Relaxed structures: P212121 GeF2(100) on Fddd RuAl2(101)

1 cell of GeF2(100) on 1 of RuAl2(101), with [010] along [10-1]; the film is strained by +0.1% and −2.2% in the plane and +2.5% along its normal. The learned potential PET-MAD placed the film on the substrate, for up to three pairs of terminations. DFT then relaxed up to 6 Å on each side of the interface, with the rest of the substrate held and the rest of the film rigid, and the same atoms of each slab alone.

The interface (44 Al, 36 F, 18 Ge and 22 Ru atoms), relaxed in r2SCAN+rVV10:
120
Lattice="4.9759 0 0 0 7.9625 0 0 0 57.6" pbc="T T F"
Al 3.57 3.375 6.909
Al 1.078 6.576 6.91
Al 3.672 0.454 7.035
Al 1.185 1.532 7.04
Ru 1.101 4.008 7.241
Ru 3.585 5.936 7.245
Al 4.96 2.662 9.094
Al 2.472 7.287 9.093
Ru 0.026 0.015 9.182
Ru 2.513 1.968 9.188
Al 2.559 4.578 9.155
Al 0.072 5.37 9.154
Al 1.446 0.626 11.2
Al 3.934 1.363 11.201
Al 1.402 3.335 11.2
Ru 3.897 3.982 11.242
Ru 1.408 5.967 11.244
Al 3.888 6.616 11.199
Ru 2.791 0 13.283
Ru 0.303 1.991 13.283
Al 2.791 2.621 13.283
Al 0.303 4.611 13.283
Al 2.791 5.342 13.283
Al 0.303 7.332 13.283
Al 4.169 0.63 15.354
Al 1.681 1.36 15.354
Al 4.169 3.351 15.354
Ru 1.681 3.981 15.354
Ru 4.169 5.972 15.354
Al 1.681 6.602 15.354
Ru 0.572 0 17.425
Ru 3.06 1.991 17.425
Al 0.572 2.621 17.425
Al 3.06 4.611 17.425
Al 0.572 5.342 17.425
Al 3.06 7.332 17.425
Al 1.95 0.63 19.496
Al 4.438 1.36 19.496
Al 1.95 3.351 19.496
Ru 4.438 3.981 19.496
Ru 1.95 5.972 19.496
Al 4.438 6.602 19.496
Ru 3.329 0 21.567
Ru 0.841 1.991 21.567
Al 3.329 2.621 21.567
Al 0.841 4.611 21.567
Al 3.329 5.342 21.567
Al 0.841 7.332 21.567
Al 4.7 0.637 23.641
Al 2.21 1.366 23.648
Al 4.713 3.349 23.643
Ru 2.221 3.984 23.631
Ru 4.707 5.987 23.628
Al 2.222 6.612 23.638
Ru 1.106 0.036 25.743
Ru 3.599 1.97 25.72
Al 1.171 2.7 25.724
Al 3.549 4.591 25.695
Al 1.053 5.391 25.707
Al 3.645 7.296 25.708
Al 2.497 0.399 27.738
Al 0.02 1.595 27.713
Ru 0.047 4.019 27.684
Ru 2.501 5.937 27.681
Al 2.602 3.267 27.916
Al 0.004 6.694 27.92
F 4.821 0.4 29.038
F 2.394 1.641 29.036
Ge 1.26 4.965 29.511
F 4.432 6.667 31.037
F 2.099 7.805 31.257
Ge 3.711 0.275 31.837
Ge 3.416 5.076 32.088
F 0.063 4.603 32.836
F 1.52 2.044 33.149
F 3.461 6.703 33.241
F 2.494 4.37 33.917
Ge 1.061 3.237 34.391
Ge 0.798 7.204 34.609
F 4.57 0.497 35.277
F 2.779 2.357 35.598
F 0.196 5.968 35.844
F 2.067 7.826 36.135
Ge 3.291 5.094 36.847
Ge 3.235 1.128 36.871
F 4.463 3.835 37.587
F 1.284 1.909 37.742
F 3.772 6.24 38.223
F 1.99 4.324 38.399
Ge 0.806 3.062 39.117
Ge 0.744 7.033 39.13
F 4.555 0.347 39.848
F 2.75 2.279 40.024
F 0.27 5.867 40.49
F 2.067 7.826 40.657
Ge 3.235 1.128 41.393
Ge 3.291 5.094 41.369
F 4.463 3.835 42.109
F 1.284 1.909 42.264
F 3.772 6.24 42.745
F 1.99 4.324 42.921
Ge 0.806 3.062 43.639
Ge 0.744 7.033 43.652
F 4.555 0.347 44.37
F 2.75 2.279 44.546
F 0.288 5.82 44.952
F 2.072 7.817 45.309
Ge 3.279 1.129 45.913
Ge 3.303 5.132 46.095
F 4.571 3.932 46.835
F 1.397 2.021 47.066
F 3.85 6.44 47.237
F 2.066 4.479 47.762
Ge 0.812 3.204 48.356
Ge 0.856 7.031 48.51
F 4.468 0.376 49.17
F 2.738 2.287 49.629
F 0.229 5.826 49.634
F 2 7.782 50.166
Ge 3.397 0.959 50.672

The strained slab of P212121 GeF2(100) alone (36 F and 18 Ge atoms), relaxed in r2SCAN+rVV10:
54
Lattice="4.9759 0 0 0 7.9625 0 0 0 34.56" pbc="T T F"
Ge 0.775 7.274 6.911
F 4.341 0.406 7.441
F 2.598 2.397 7.947
F 0.133 5.918 7.924
F 1.832 7.842 8.426
Ge 3.183 1.191 9.091
Ge 3.184 5.029 9.167
F 4.443 3.774 9.787
F 1.223 1.796 10.317
F 3.75 6.241 10.437
F 1.959 4.308 10.711
Ge 0.689 3.123 11.452
Ge 0.631 7.117 11.607
F 4.396 0.404 12.256
F 2.631 2.391 12.609
F 0.081 5.913 12.911
F 1.91 7.864 13.172
Ge 3.078 1.165 13.909
Ge 3.134 5.132 13.885
F 4.306 3.873 14.624
F 1.128 1.947 14.78
F 3.615 6.277 15.261
F 1.833 4.362 15.436
Ge 0.649 3.099 16.154
Ge 0.587 7.07 16.167
F 4.398 0.385 16.886
F 2.593 2.317 17.062
F 0.113 5.904 17.527
F 1.91 7.864 17.694
Ge 3.078 1.165 18.431
Ge 3.134 5.132 18.407
F 4.306 3.873 19.146
F 1.128 1.947 19.302
F 3.615 6.277 19.783
F 1.833 4.362 19.958
Ge 0.649 3.099 20.676
Ge 0.587 7.07 20.689
F 4.398 0.385 21.408
F 2.593 2.317 21.584
F 0.132 5.858 21.989
F 1.915 7.855 22.346
Ge 3.122 1.167 22.951
Ge 3.146 5.17 23.132
F 4.414 3.969 23.873
F 1.24 2.059 24.104
F 3.693 6.478 24.275
F 1.909 4.517 24.8
Ge 0.655 3.242 25.394
Ge 0.699 7.069 25.547
F 4.311 0.413 26.207
F 2.581 2.325 26.666
F 0.072 5.863 26.672
F 1.843 7.82 27.203
Ge 3.24 0.997 27.709
